Relaxed structures from a DFT study of an O vacancy near the interface of amorphous ZrO2 on amorphous Al2O3

They can include metastable forms and reference structures, such as a clean host or a free molecule. Learned potentials proposed many of the starting structures, and made any amorphous part.

A periodic cell (Al52O157Zr40, charge +1, net moment 1 μB), relaxed in r2SCAN:
249
Lattice="11 0 0 0 11 0 0 0 23.5601" pbc="T T T"
O 0.689 4.53 0.11
Zr 0.024 6.591 0.093
Al 3.269 7.14 0.062
Zr 4.611 2.262 0.429
Zr 1.114 9.479 0.433
O 3.697 5.4 0.533
O 7.114 7.255 0.536
O 9.697 3.026 0.557
O 2.227 0.234 0.661
Zr 8.136 1.77 0.827
Zr 4.545 9.956 1.031
O 10.146 8.318 1.053
Zr 8.074 8.917 1.068
O 1.68 7.543 1.23
O 4.39 7.754 1.389
O 8.639 10.936 1.421
O 7.431 4.971 1.622
O 6.35 9.82 1.76
Zr 5.33 5.775 1.855
O 4.352 1.064 1.999
O 4.994 3.658 1.994
Zr 10.911 3.96 2.147
O 10.252 5.894 2.108
O 0.827 9.764 2.447
O 6.974 1.598 2.582
O 3.39 9.841 2.696
Zr 2.215 0.529 2.836
O 1.605 4.151 3.033
Zr 10.643 8.016 3.082
O 8.516 8.919 3.121
Zr 2.967 7.893 3.234
O 3.9 6.102 3.339
O 6.593 6.696 3.383
Zr 8.192 5.321 3.48
Zr 7.441 10.778 3.491
Zr 5.217 2.387 3.601
O 9.468 3.617 3.578
O 1.262 6.974 3.865
O 9.116 0.724 4.19
O 3.367 1.554 4.165
O 6.9 3.878 4.244
O 9.374 6.923 4.4
O 1.024 0.739 4.458
O 6.056 9.547 4.457
Zr 2.604 4.968 4.58
O 4.369 3.911 4.682
Zr 7.445 7.947 4.879
Zr 8.375 2.473 5.049
O 10.918 8.922 4.97
O 6.533 1.378 5.115
O 3.424 8.402 5.117
Zr 10.439 10.815 5.524
O 1.801 3.383 5.641
O 8.472 9.67 5.632
O 7.496 5.943 5.678
Zr 2.362 1.405 6.023
Zr 5.761 4.765 5.998
Zr 10.856 7.131 6.112
O 1.568 5.908 6.166
Zr 4.767 9.43 6.159
O 4.171 0.397 6.307
O 10.056 1.941 6.283
O 10.164 5.149 6.298
O 4.126 5.924 6.438
O 7.722 3.42 6.733
O 6.506 8.294 6.664
O 1.313 10.847 6.772
O 4.856 3.24 7.186
Zr 0.727 4.113 7.221
Zr 5.764 1.404 7.464
Zr 8.469 5.214 7.547
O 1.083 8.08 7.47
O 9.351 7.319 7.638
Zr 7.826 9.685 7.584
O 9.941 10.443 7.573
O 7.795 0.795 7.65
Zr 2.847 6.899 7.706
O 1.583 2.317 7.916
O 5.837 10.342 7.936
O 6.402 5.291 7.966
O 3.75 8.74 7.963
Zr 9.559 1.609 8.268
O 10.005 3.726 8.436
Zr 0.756 9.87 8.476
O 1.52 5.443 8.555
O 3.995 1.006 8.878
Zr 5.085 4.208 9.048
O 6.183 2.418 9.235
O 4.093 6.059 9.425
O 0.013 0.739 9.528
O 8.406 9.29 9.498
Zr 4.321 10.048 9.547
O 8.593 5.583 9.57
Zr 2.258 1.78 9.8
O 3.207 3.652 9.78
O 2.206 10.436 9.832
Zr 9.472 7.445 9.925
O 8.934 2.167 10.135
O 0.061 8.72 10.057
O 5.801 8.504 10.158
O 2.29 7.417 10.271
Zr 2.111 5.348 10.512
O 0.821 3.709 10.644
Zr 9.605 4.053 10.634
O 5.84 10.962 10.687
Zr 5.65 1.896 11.141
O 5.598 4.056 11.08
O 10.663 6.071 11.094
Zr 4.501 7.272 11.081
Zr 7.295 9.625 11.199
Zr 10.19 0.85 11.48
O 3.723 1.611 11.454
O 3.691 9.118 11.458
O 8.469 7.854 11.606
Zr 1.574 8.956 11.587
O 1.302 1.439 11.765
O 8.216 0.352 11.95
O 8.252 4.465 12.149
O 3.263 5.928 12.202
O 6.188 6.573 12.211
O 10.183 2.732 12.28
Al 6.53 4.839 12.293
O 10.957 10.109 12.306
Al 0.894 3.174 12.374
Al 2.756 1.227 12.919
Al 10.788 6.288 12.874
O 6.485 2.131 12.964
O 1.151 7.465 13.02
Al 7.567 7.356 13.133
O 0.708 4.794 13.199
O 6.977 9.11 13.173
O 2.126 10.477 13.407
Al 8.122 1.351 13.537
O 2.236 2.903 13.547
O 9.124 6.321 13.688
O 4.269 0.645 13.818
Al 2.773 6.599 13.811
O 9.828 0.751 13.864
O 6.63 4.637 14.055
O 3.57 8.199 14.144
Al 0.333 10.684 14.069
Al 8.417 4.565 14.151
Al 5.632 1.539 14.426
Al 3.595 10.023 14.434
O 8.655 2.834 14.472
O 7.039 0.473 14.735
O 4.397 5.878 14.666
Al 1.539 4.092 14.839
Al 6.863 9.702 14.846
O 6.786 7.33 14.912
O 0.863 1.205 15.086
Al 10.232 2.131 15.1
O 1.963 5.835 15.246
Al 4.922 7.546 15.193
Al 5.41 4.626 15.314
O 10.82 9.644 15.396
O 10.839 3.843 15.481
O 5.194 9.502 15.452
O 5.222 2.829 15.576
O 8.229 9.186 15.839
O 8.428 5.217 15.969
O 3.075 10.808 15.953
Al 8.203 7.32 16.097
Al 2.196 1.343 16.229
O 2.398 3.199 16.168
O 9.979 7.085 16.381
O 9.643 1.228 16.511
Al 9.323 10.427 16.544
Al 10.243 5.197 16.6
Al 0.058 8.456 16.678
O 4.314 7.365 16.858
Al 2.272 6.259 16.987
O 5.849 4.894 17.07
Al 4.356 10.315 17.174
Al 5.502 2.424 17.345
O 1.631 7.926 17.331
O 5.296 0.75 17.463
O 7.247 2.856 17.544
Al 7.642 4.664 17.505
O 0.719 5.508 17.524
O 7.344 7.166 17.678
Al 8.512 1.666 17.759
O 10.341 9.688 17.811
O 8.028 10.985 17.827
O 2.479 1.558 17.939
Al 2.523 3.402 17.956
Al 5.604 7.635 18.008
O 9.571 4.384 18.107
O 3.19 5.184 18.083
O 5.54 9.358 18.206
O 2.981 10.08 18.388
O 4.398 3.171 18.612
Al 4.903 4.989 18.645
Al 2.139 8.664 18.863
Al 6.891 10.241 18.905
O 1.139 3.555 19.116
Al 0.123 5.06 19.196
O 7.588 5.117 19.25
O 9.117 2.076 19.338
Al 2.671 0.508 19.438
O 5.303 6.595 19.376
Al 10.677 10.375 19.405
Al 7.985 6.957 19.456
O 9.72 6.852 19.626
O 0.838 0.631 19.715
O 7.639 8.839 19.716
Al 8.789 3.854 19.782
O 0.683 8.994 19.828
O 1.116 6.246 20.137
O 3.046 7.928 20.16
O 6.68 0.431 20.29
Al 0.959 2.306 20.337
O 2.711 1.998 20.486
O 5.328 4.441 20.476
Al 3.951 3.214 20.57
Al 10.992 7.555 20.553
O 9.431 10.788 20.557
Al 8.245 1.289 20.723
O 10.228 4.277 20.736
O 3.733 10.64 20.76
Al 2.678 6.314 20.977
O 7.82 3.058 21.082
Al 5.692 6.089 21.198
O 7.254 6.944 21.199
O 2.954 4.526 21.339
Al 5.253 0.295 21.448
Al 7.225 8.687 21.423
Al 3.94 8.89 21.388
O 5.027 2.235 21.616
O 5.641 9.367 21.741
Al 6.349 3.472 21.861
O 0.392 2.414 22.038
O 4.297 6.97 21.951
O 10.992 8.061 22.259
Al 9.517 10.617 22.3
O 8.464 1.01 22.494
Al 10.313 3.853 22.533
O 6.324 5.076 22.645
O 1.923 6.371 22.625
O 8.389 9.294 22.601
O 9.373 5.463 22.98
O 0.073 10.956 23.03
Al 2.447 4.55 23.097
O 3.081 8.967 23.055
O 5.059 0.362 23.229
Al 1.247 1.508 23.355
O 6.568 2.686 23.516
O 2.677 2.763 23.465
Al 7.713 5.699 23.546

A periodic cell (Al52O157Zr40), relaxed in r2SCAN:
249
Lattice="11 0 0 0 11 0 0 0 23.5601" pbc="T T T"
O 0.689 4.642 0.014
Al 7.688 5.649 0.029
Al 3.247 7.2 0.035
Zr 0.044 6.74 0.067
Zr 4.563 2.215 0.389
O 7.372 7.309 0.429
O 3.634 5.449 0.514
Zr 1.379 9.692 0.642
O 10.309 2.565 0.782
Zr 8.29 1.801 0.9
O 10.305 8.511 1.084
Zr 8.164 8.988 1.081
Zr 4.574 9.879 1.119
O 1.736 7.585 1.164
O 1.438 0.785 1.3
O 8.794 0.003 1.355
O 4.415 7.763 1.367
O 7.332 4.987 1.66
O 6.495 9.89 1.836
O 4.93 3.642 1.939
Zr 5.199 5.737 1.914
O 4.338 1.03 1.98
Zr 10.908 4.113 2.115
O 10.216 6.019 2.068
O 7.061 1.612 2.611
O 1.225 9.483 2.799
Zr 2.482 0.308 2.974
O 1.573 4.154 3.012
Zr 10.657 8.026 3.114
O 8.597 8.954 3.148
O 3.885 9.804 3.192
O 3.798 6.159 3.315
Zr 2.902 8.028 3.286
O 6.56 6.725 3.402
O 9.45 3.663 3.501
Zr 8.138 5.354 3.495
Zr 5.245 2.412 3.574
Zr 7.444 10.765 3.567
O 1.211 6.915 3.924
O 9.177 0.727 4.188
O 6.902 3.86 4.234
O 3.497 1.62 4.251
O 9.362 6.912 4.418
O 1.139 0.71 4.536
O 6.109 9.515 4.53
O 4.407 4.012 4.587
Zr 2.579 5.013 4.571
Zr 7.468 7.944 4.916
Zr 8.41 2.471 5.01
O 10.891 8.916 5.037
O 6.574 1.354 5.12
O 3.357 8.23 5.307
Zr 10.507 10.839 5.535
O 1.835 3.403 5.643
O 8.464 9.704 5.643
O 7.49 5.917 5.669
Zr 5.768 4.73 5.984
Zr 2.413 1.429 6.055
Zr 10.869 7.118 6.104
O 1.572 5.898 6.185
Zr 4.755 9.383 6.151
O 4.185 0.335 6.315
O 10.074 1.954 6.28
O 10.168 5.132 6.292
O 4.128 5.842 6.483
O 7.738 3.404 6.704
O 6.527 8.255 6.701
O 1.359 10.867 6.846
O 4.843 3.191 7.133
Zr 0.74 4.12 7.22
Zr 5.783 1.373 7.434
Zr 8.473 5.197 7.542
O 1.072 8.07 7.486
O 9.34 7.309 7.634
Zr 7.834 9.68 7.584
O 9.961 10.454 7.575
O 7.806 0.789 7.673
Zr 2.863 6.914 7.661
O 1.582 2.338 7.923
O 5.846 10.325 7.931
O 6.411 5.252 7.963
O 3.766 8.733 8.006
Zr 9.571 1.605 8.261
O 10.006 3.727 8.434
Zr 0.76 9.859 8.483
O 1.528 5.456 8.555
O 3.98 1.002 8.863
Zr 5.055 4.193 9.007
O 6.167 2.415 9.203
O 4.09 6.054 9.417
O 0.025 0.746 9.534
O 8.431 9.297 9.499
Zr 4.324 10.053 9.549
O 8.597 5.577 9.565
Zr 2.247 1.765 9.796
O 3.201 3.641 9.781
Zr 9.479 7.442 9.909
O 2.205 10.43 9.854
O 8.939 2.163 10.129
O 0.065 8.711 10.078
O 5.814 8.508 10.159
O 2.295 7.418 10.302
Zr 2.109 5.349 10.503
O 0.82 3.699 10.632
Zr 9.613 4.048 10.617
O 5.858 10.972 10.667
O 5.596 4.059 11.041
Zr 5.642 1.903 11.114
O 10.673 6.063 11.077
Zr 4.499 7.271 11.06
Zr 7.302 9.623 11.185
O 3.722 1.593 11.447
Zr 10.192 0.849 11.478
O 3.707 9.123 11.458
O 8.472 7.849 11.59
Zr 1.584 8.962 11.588
O 1.301 1.435 11.767
O 8.221 0.352 11.942
O 8.244 4.45 12.126
O 3.282 5.92 12.196
O 6.192 6.575 12.189
O 10.187 2.734 12.28
Al 6.525 4.843 12.255
O 10.953 10.108 12.31
Al 0.898 3.172 12.362
Al 2.754 1.221 12.914
O 6.473 2.119 12.942
Al 10.799 6.286 12.855
O 1.156 7.463 13.02
Al 7.571 7.354 13.112
O 0.731 4.798 13.171
O 6.991 9.113 13.161
O 2.123 10.47 13.398
Al 8.113 1.345 13.523
O 2.244 2.901 13.536
O 9.128 6.307 13.652
O 4.258 0.641 13.823
Al 2.781 6.598 13.794
O 9.821 0.747 13.86
O 6.619 4.635 14.016
Al 8.407 4.555 14.102
O 3.572 8.201 14.134
Al 0.328 10.679 14.066
Al 5.626 1.536 14.413
Al 3.589 10.017 14.427
O 8.638 2.827 14.458
O 7.033 0.473 14.721
O 4.404 5.892 14.661
Al 1.547 4.085 14.822
Al 6.869 9.703 14.834
O 6.791 7.338 14.887
O 0.863 1.198 15.074
Al 10.224 2.123 15.08
O 1.977 5.826 15.223
Al 4.926 7.554 15.186
Al 5.411 4.63 15.284
O 10.832 3.836 15.42
O 5.201 9.499 15.446
O 10.822 9.645 15.401
O 5.217 2.839 15.543
O 8.233 9.198 15.834
O 8.409 5.222 15.916
O 3.056 10.776 15.947
Al 8.193 7.33 16.079
Al 2.198 1.325 16.219
O 2.392 3.184 16.157
O 9.973 7.079 16.324
O 9.645 1.225 16.504
Al 10.219 5.186 16.53
Al 9.331 10.426 16.557
Al 0.048 8.441 16.672
O 4.31 7.401 16.851
O 5.852 4.889 17.034
Al 2.264 6.243 16.968
Al 4.359 10.296 17.165
Al 5.492 2.424 17.313
O 1.608 7.898 17.34
O 5.26 0.758 17.388
Al 7.643 4.62 17.438
O 0.712 5.458 17.437
O 7.24 2.828 17.512
O 7.314 7.21 17.644
Al 8.527 1.669 17.763
O 10.355 9.678 17.82
O 8.042 10.987 17.849
O 2.495 1.545 17.927
Al 2.536 3.39 17.945
O 9.54 4.323 18.009
Al 5.589 7.665 18.009
O 3.197 5.177 18.059
O 5.567 9.389 18.239
O 2.973 10.051 18.373
O 4.416 3.175 18.592
Al 4.926 4.99 18.63
Al 2.115 8.648 18.873
Al 6.948 10.222 18.962
O 1.116 3.53 19.083
Al 0.104 5.045 19.088
O 7.558 5.11 19.164
O 9.139 2.103 19.336
O 9.725 6.787 19.313
Al 2.724 0.491 19.422
O 5.306 6.602 19.361
Al 7.978 6.942 19.384
Al 10.694 10.347 19.429
O 0.888 0.583 19.705
Al 8.753 3.876 19.727
O 7.724 8.824 19.736
O 0.654 8.937 19.873
O 1.138 6.234 20.006
O 3.069 7.945 20.144
O 6.731 0.448 20.328
Al 1.005 2.259 20.289
O 2.75 2.01 20.443
Al 10.894 7.434 20.391
O 5.325 4.455 20.472
Al 3.969 3.236 20.585
O 10.171 4.453 20.624
O 9.457 10.824 20.559
Al 8.295 1.327 20.744
O 3.799 10.645 20.713
Al 2.656 6.345 20.933
O 7.804 3.09 21.046
O 7.291 6.903 21.15
Al 5.696 6.094 21.197
O 2.939 4.559 21.333
Al 3.985 8.898 21.376
Al 5.293 0.263 21.469
Al 7.308 8.649 21.457
O 5.027 2.254 21.662
O 5.705 9.35 21.692
O 0.319 2.518 21.919
Al 6.378 3.456 21.928
O 4.316 7.005 21.949
O 10.45 7.646 22.046
Al 10.404 4.017 22.333
Al 9.606 10.673 22.311
O 8.657 1.156 22.511
O 1.891 6.532 22.535
O 8.394 9.431 22.609
O 6.286 5.079 22.669
O 0.235 10.953 22.895
O 3.12 9.072 23.034
Al 2.449 4.545 23.083
O 9.292 5.129 23.14
O 4.981 0.304 23.233
Al 0.769 1.665 23.477
O 2.615 2.773 23.48
O 6.624 2.623 23.552

A periodic cell (Al52O157Zr40), relaxed in r2SCAN:
249
Lattice="11 0 0 0 11 0 0 0 23.5601" pbc="T T T"
Al 1.198 1.621 0.061
O 0.695 4.519 0.123
Zr 0.014 6.569 0.137
Al 3.268 7.148 0.073
Zr 4.619 2.254 0.427
Zr 1.099 9.495 0.395
O 9.601 3.091 0.517
O 3.716 5.425 0.546
O 7.063 7.23 0.528
O 2.272 0.189 0.613
Zr 8.122 1.776 0.816
Zr 4.482 9.976 1.029
O 10.088 8.279 1.058
Zr 8.032 8.891 1.073
O 1.653 7.553 1.259
O 4.37 7.776 1.405
O 8.576 10.922 1.43
O 7.437 4.967 1.599
O 6.303 9.799 1.759
Zr 5.349 5.791 1.861
O 4.349 1.071 2.001
O 5.002 3.674 1.994
Zr 10.977 3.815 2.137
O 10.221 5.844 2.107
O 0.769 9.796 2.417
O 6.964 1.619 2.589
O 3.335 9.861 2.693
Zr 2.12 0.585 2.794
O 1.621 4.214 3.05
Zr 10.655 8.025 3.059
O 8.493 8.927 3.124
Zr 2.967 7.918 3.23
Zr 8.274 5.324 3.41
O 3.926 6.133 3.355
O 6.64 6.688 3.378
Zr 7.411 10.777 3.435
Zr 5.19 2.398 3.592
O 9.486 3.571 3.557
O 1.266 6.995 3.883
O 3.317 1.592 4.135
O 9.058 0.699 4.227
O 6.936 3.91 4.227
O 9.394 6.94 4.393
O 0.973 0.77 4.456
O 6.066 9.57 4.47
Zr 2.627 4.999 4.581
O 4.389 3.929 4.685
Zr 7.459 7.94 4.88
Zr 8.357 2.484 5.033
O 10.94 8.94 4.959
O 6.48 1.436 5.146
O 3.429 8.401 5.132
Zr 10.424 10.81 5.527
O 1.812 3.406 5.646
O 7.52 5.968 5.706
O 8.513 9.606 5.676
Zr 2.342 1.418 5.986
Zr 5.802 4.769 5.984
Zr 10.878 7.143 6.089
Zr 4.767 9.447 6.149
O 1.585 5.924 6.169
O 4.153 0.416 6.299
O 10.05 1.96 6.28
O 10.18 5.159 6.29
O 4.15 5.93 6.448
O 7.715 3.442 6.724
O 6.495 8.308 6.667
O 1.309 10.854 6.765
O 4.858 3.262 7.183
Zr 0.735 4.127 7.216
Zr 5.766 1.424 7.424
Zr 8.484 5.232 7.546
O 1.093 8.093 7.462
O 7.798 0.803 7.624
Zr 7.818 9.691 7.586
O 9.943 10.461 7.589
Zr 2.867 6.909 7.69
O 9.381 7.309 7.66
O 1.581 2.326 7.915
O 5.83 10.367 7.931
O 6.418 5.304 7.972
O 3.752 8.754 7.968
Zr 9.562 1.616 8.254
O 10.01 3.738 8.436
Zr 0.764 9.878 8.464
O 1.531 5.458 8.554
O 3.998 1.022 8.891
Zr 5.094 4.223 9.03
O 6.188 2.428 9.216
O 4.095 6.071 9.426
O 0.022 0.753 9.527
O 8.406 9.288 9.499
Zr 4.325 10.063 9.541
O 8.595 5.587 9.579
Zr 2.257 1.786 9.791
O 3.215 3.658 9.78
O 2.208 10.441 9.832
Zr 9.482 7.448 9.918
O 8.936 2.172 10.129
O 0.07 8.726 10.054
O 5.8 8.509 10.158
O 2.297 7.423 10.294
Zr 2.12 5.348 10.504
O 0.826 3.714 10.647
Zr 9.608 4.055 10.626
O 5.846 10.967 10.69
Zr 5.639 1.906 11.114
O 5.605 4.064 11.069
O 10.67 6.073 11.095
Zr 4.495 7.284 11.082
Zr 7.297 9.623 11.196
Zr 10.195 0.852 11.469
O 3.719 1.616 11.461
O 3.695 9.133 11.463
O 8.473 7.856 11.607
Zr 1.577 8.962 11.584
O 1.3 1.441 11.768
O 8.226 0.347 11.943
O 8.256 4.469 12.149
O 3.264 5.922 12.204
O 6.188 6.578 12.21
O 10.183 2.732 12.277
Al 6.534 4.845 12.283
O 10.952 10.108 12.305
Al 0.892 3.176 12.375
Al 2.751 1.226 12.92
O 6.479 2.12 12.946
Al 10.79 6.288 12.874
O 1.151 7.465 13.027
Al 7.57 7.358 13.129
O 0.702 4.792 13.208
O 6.978 9.109 13.173
O 2.12 10.472 13.403
Al 8.119 1.347 13.525
O 2.231 2.902 13.553
O 9.125 6.323 13.691
O 4.256 0.644 13.83
Al 2.767 6.592 13.811
O 9.822 0.747 13.865
O 6.63 4.638 14.046
Al 8.417 4.563 14.141
O 3.566 8.193 14.14
Al 0.326 10.678 14.067
Al 5.628 1.538 14.414
Al 3.587 10.015 14.43
O 8.65 2.83 14.464
O 7.035 0.472 14.726
O 4.393 5.876 14.664
Al 1.536 4.08 14.847
Al 6.862 9.702 14.844
O 6.786 7.323 14.909
O 0.857 1.197 15.085
Al 10.225 2.123 15.097
Al 4.921 7.544 15.189
Al 5.411 4.628 15.305
O 1.96 5.824 15.252
O 5.191 9.496 15.442
O 10.818 9.637 15.398
O 10.834 3.833 15.484
O 5.219 2.835 15.555
O 8.231 9.178 15.832
O 8.428 5.211 15.967
O 3.05 10.778 15.952
Al 8.203 7.31 16.092
Al 2.187 1.324 16.232
O 2.389 3.183 16.179
O 9.979 7.077 16.39
O 9.633 1.22 16.506
Al 9.323 10.419 16.545
Al 10.238 5.182 16.609
Al 0.055 8.453 16.687
O 4.32 7.368 16.853
Al 2.256 6.239 16.995
O 5.848 4.89 17.062
Al 4.342 10.301 17.17
Al 5.489 2.42 17.324
O 1.623 7.909 17.337
O 5.271 0.748 17.406
O 7.236 2.843 17.527
Al 7.638 4.647 17.499
O 0.713 5.484 17.538
O 7.347 7.162 17.674
Al 8.497 1.651 17.751
O 10.346 9.695 17.818
O 8.015 10.97 17.811
O 2.463 1.533 17.941
Al 2.515 3.375 17.974
Al 5.607 7.631 18.005
O 9.565 4.356 18.101
O 3.183 5.172 18.083
O 5.54 9.357 18.202
O 2.972 10.064 18.39
O 4.393 3.159 18.592
Al 4.896 4.979 18.637
Al 2.128 8.65 18.87
Al 6.9 10.22 18.908
O 1.143 3.527 19.151
Al 0.131 5.032 19.216
O 7.591 5.103 19.241
O 9.102 2.051 19.328
Al 2.667 0.495 19.448
O 5.303 6.586 19.364
Al 10.679 10.369 19.427
Al 7.99 6.939 19.453
O 9.722 6.832 19.634
O 7.652 8.823 19.71
O 0.841 0.621 19.755
Al 8.79 3.83 19.774
O 0.672 8.973 19.834
O 1.113 6.228 20.154
O 3.041 7.913 20.157
O 6.675 0.418 20.27
Al 0.982 2.29 20.414
O 2.735 1.99 20.475
O 5.326 4.432 20.456
Al 3.956 3.21 20.58
Al 10.987 7.535 20.579
O 9.422 10.773 20.57
Al 8.236 1.272 20.72
O 10.227 4.245 20.735
O 3.733 10.626 20.752
Al 2.677 6.307 20.994
O 7.816 3.04 21.066
Al 5.689 6.077 21.187
O 7.251 6.931 21.185
O 2.962 4.525 21.345
Al 5.251 0.284 21.442
Al 7.219 8.669 21.414
Al 3.941 8.877 21.381
O 5.044 2.221 21.598
O 5.641 9.357 21.707
Al 6.354 3.459 21.852
O 4.301 6.959 21.941
O 0.412 2.406 22.109
O 0.001 8.046 22.279
Al 9.481 10.6 22.321
O 8.417 0.987 22.491
Al 10.314 3.851 22.54
O 6.334 5.064 22.617
O 1.929 6.364 22.645
O 8.362 9.268 22.608
O 9.377 5.492 22.944
O 3.084 8.944 23.037
Al 2.466 4.561 23.115
O 10.992 10.923 23.103
O 5.076 0.353 23.222
O 6.567 2.696 23.51
O 2.741 2.803 23.468
Al 7.716 5.692 23.525

A periodic cell (Al52O157Zr40, charge +1, net moment 1 μB), relaxed in r2SCAN:
249
Lattice="11 0 0 0 11 0 0 0 23.5601" pbc="T T T"
Zr 0.217 6.864 0.041
Al 0.984 1.632 0.063
O 6.554 2.565 0.064
Al 7.813 5.374 0.138
O 8.135 7.064 0.396
O 3.65 5.296 0.46
Zr 5.058 9.491 0.474
Zr 4.52 2.126 0.598
Zr 1.552 9.613 0.645
Zr 8.399 2.038 0.862
O 4.77 7.475 1.037
Zr 8.483 8.859 1.03
O 10.617 2.354 1.064
O 10.577 8.64 1.081
O 2.045 7.529 1.167
O 1.933 0.669 1.292
O 8.7 0.117 1.376
O 6.648 9.61 1.609
O 7.274 4.94 1.771
O 3.534 9.71 1.772
Zr 5.234 5.619 1.896
O 4.901 3.598 2.015
O 10.4 6.109 1.987
Zr 10.94 4.131 2.111
O 4.655 1.03 2.266
O 7.309 1.866 2.749
O 1.315 9.481 2.753
O 1.602 4.268 3
Zr 3.057 8.025 2.974
Zr 2.715 0.197 3.141
Zr 10.819 8.001 3.146
O 8.761 9.034 3.13
Zr 7.539 10.882 3.172
O 3.96 6.256 3.342
O 6.63 6.802 3.365
O 9.453 3.726 3.539
Zr 8.126 5.384 3.632
Zr 5.261 2.509 3.755
O 1.516 6.976 3.781
O 3.452 1.701 4.303
O 6.875 3.983 4.423
O 9.441 6.907 4.372
O 3.508 9.462 4.441
O 6.336 9.801 4.432
O 8.972 0.533 4.509
O 1.165 0.698 4.498
O 4.332 4.132 4.649
Zr 2.51 5.2 4.575
Zr 7.466 8.087 4.815
O 0.109 8.905 4.994
Zr 8.385 2.473 5.077
O 6.428 1.603 5.293
O 1.776 3.551 5.619
Zr 10.62 10.791 5.551
O 7.458 6.062 5.722
Zr 5.596 5.066 5.997
O 8.861 9.014 5.999
Zr 2.325 1.569 6.077
Zr 4.717 9.62 6.139
O 1.378 6.08 6.188
O 10.173 2.053 6.252
O 3.96 6.261 6.301
Zr 10.514 7.297 6.271
O 4.13 0.553 6.413
O 10.016 5.243 6.351
O 6.377 8.439 6.552
O 7.889 3.311 6.882
O 1.338 10.948 6.878
O 4.823 3.412 7.151
Zr 0.633 4.219 7.166
Zr 5.778 1.537 7.406
O 7.778 0.786 7.568
O 0.908 8.187 7.56
Zr 7.808 9.706 7.62
O 9.926 10.589 7.583
Zr 8.385 5.183 7.657
Zr 2.632 7.014 7.769
O 3.626 8.879 7.788
O 1.602 2.463 7.92
O 6.32 5.388 7.938
O 9.252 7.226 7.905
O 5.787 10.439 7.905
Zr 9.487 1.718 8.198
O 10.008 3.805 8.499
O 1.449 5.466 8.568
Zr 0.681 9.991 8.562
O 3.987 1.113 8.975
Zr 5.029 4.268 9.051
O 6.178 2.51 9.203
O 4.048 6.123 9.373
O 0.006 0.869 9.522
O 8.351 9.335 9.504
Zr 4.279 10.121 9.503
O 8.464 5.538 9.692
Zr 2.196 1.856 9.823
O 3.177 3.729 9.804
O 2.18 10.505 9.864
Zr 9.437 7.431 9.999
O 8.884 2.182 10.121
O 5.744 8.553 10.082
O 10.988 8.787 10.117
O 2.236 7.472 10.168
Zr 2.054 5.377 10.514
O 0.811 3.708 10.671
Zr 9.562 4.038 10.658
O 5.773 10.991 10.702
Zr 4.476 7.309 11.035
Zr 5.557 1.94 11.087
O 5.543 4.098 11.077
O 10.643 6.081 11.105
Zr 7.228 9.66 11.208
O 3.653 9.13 11.432
Zr 10.159 0.861 11.47
O 3.648 1.7 11.493
O 8.405 7.901 11.631
Zr 1.535 8.977 11.606
O 1.246 1.44 11.798
O 8.192 0.343 11.941
O 8.207 4.454 12.186
O 3.216 5.995 12.163
O 6.147 6.598 12.189
O 10.141 2.733 12.293
Al 6.489 4.863 12.284
O 10.923 10.125 12.319
Al 0.855 3.18 12.397
Al 2.701 1.228 12.938
O 6.431 2.103 12.911
Al 10.751 6.296 12.896
O 1.115 7.477 13.017
Al 7.511 7.379 13.135
O 0.682 4.81 13.196
O 6.892 9.132 13.174
O 2.085 10.457 13.409
Al 8.073 1.339 13.526
O 2.194 2.907 13.571
O 9.075 6.335 13.677
O 4.221 0.624 13.804
Al 2.747 6.6 13.803
O 9.778 0.738 13.869
O 6.566 4.617 14.04
Al 8.359 4.54 14.123
O 3.549 8.198 14.139
Al 0.288 10.674 14.079
Al 5.584 1.531 14.38
Al 3.559 10.013 14.433
O 8.589 2.81 14.477
O 4.359 5.864 14.64
O 6.984 0.476 14.727
Al 1.504 4.081 14.85
O 6.753 7.326 14.889
Al 6.83 9.708 14.857
O 0.83 1.184 15.082
Al 10.18 2.103 15.093
O 1.942 5.823 15.234
Al 4.895 7.528 15.18
Al 5.348 4.591 15.296
O 10.79 3.811 15.424
O 10.795 9.629 15.415
O 5.168 9.492 15.482
O 5.168 2.785 15.566
O 8.212 9.182 15.826
O 8.384 5.196 15.928
O 3.055 10.793 15.954
Al 8.184 7.298 16.056
Al 2.164 1.32 16.225
O 2.355 3.181 16.183
O 9.964 7.039 16.314
O 9.62 1.195 16.518
Al 10.192 5.149 16.55
Al 9.31 10.397 16.579
Al 0.019 8.411 16.672
O 4.289 7.353 16.841
O 5.821 4.856 17.03
Al 2.232 6.199 16.988
Al 4.34 10.251 17.172
Al 5.46 2.367 17.337
O 1.562 7.843 17.343
Al 7.611 4.57 17.433
O 0.702 5.361 17.449
O 5.23 0.704 17.546
O 7.206 2.783 17.519
O 7.313 7.193 17.622
Al 8.51 1.641 17.78
O 10.341 9.644 17.842
O 2.47 1.522 17.932
O 8.013 10.96 17.866
Al 2.49 3.371 17.971
O 9.515 4.252 18.02
Al 5.584 7.617 17.978
O 3.175 5.158 18.106
O 5.534 9.328 18.256
O 2.924 9.986 18.35
O 4.393 3.152 18.611
Al 4.922 4.962 18.639
Al 2.059 8.59 18.87
Al 6.892 10.208 18.962
Al 0.063 4.952 19.102
O 1.096 3.448 19.152
O 7.529 5.069 19.153
O 9.713 6.718 19.238
O 5.357 6.567 19.339
Al 7.973 6.907 19.346
Al 2.744 0.429 19.38
O 9.116 2.057 19.357
Al 10.691 10.287 19.462
O 0.924 0.491 19.744
Al 8.689 3.818 19.747
O 7.713 8.827 19.736
O 0.613 8.848 19.92
O 1.111 6.149 19.985
O 3.079 7.852 20.055
O 6.721 0.366 20.412
Al 1.056 2.161 20.355
Al 10.85 7.318 20.379
O 2.808 1.893 20.458
O 5.314 4.431 20.494
Al 3.965 3.205 20.56
O 3.944 10.533 20.627
O 9.497 10.824 20.615
O 10.09 4.398 20.682
Al 8.287 1.29 20.771
Al 2.666 6.242 20.847
O 7.676 3.005 20.996
O 7.357 6.872 21.116
Al 5.786 6.036 21.162
Al 4.055 8.776 21.246
O 2.881 4.455 21.283
Al 5.212 0.462 21.426
Al 7.426 8.608 21.463
O 5 2.265 21.677
O 4.343 6.856 21.815
O 0.393 2.421 21.99
Al 6.346 3.429 21.994
O 10.264 7.27 21.994
O 5.765 9.105 21.963
Al 10.414 3.875 22.34
Al 9.709 10.757 22.365
O 8.76 1.24 22.536
O 1.961 6.458 22.475
O 8.502 9.459 22.614
O 6.376 5.076 22.7
O 3.225 8.911 22.864
Al 2.404 4.482 23.036
O 0.322 10.934 23.05
O 4.935 0.312 23.185
O 9.018 4.104 23.422
Al 3.386 7.032 23.445
O 2.597 2.741 23.538
O 0.614 4.65 23.501
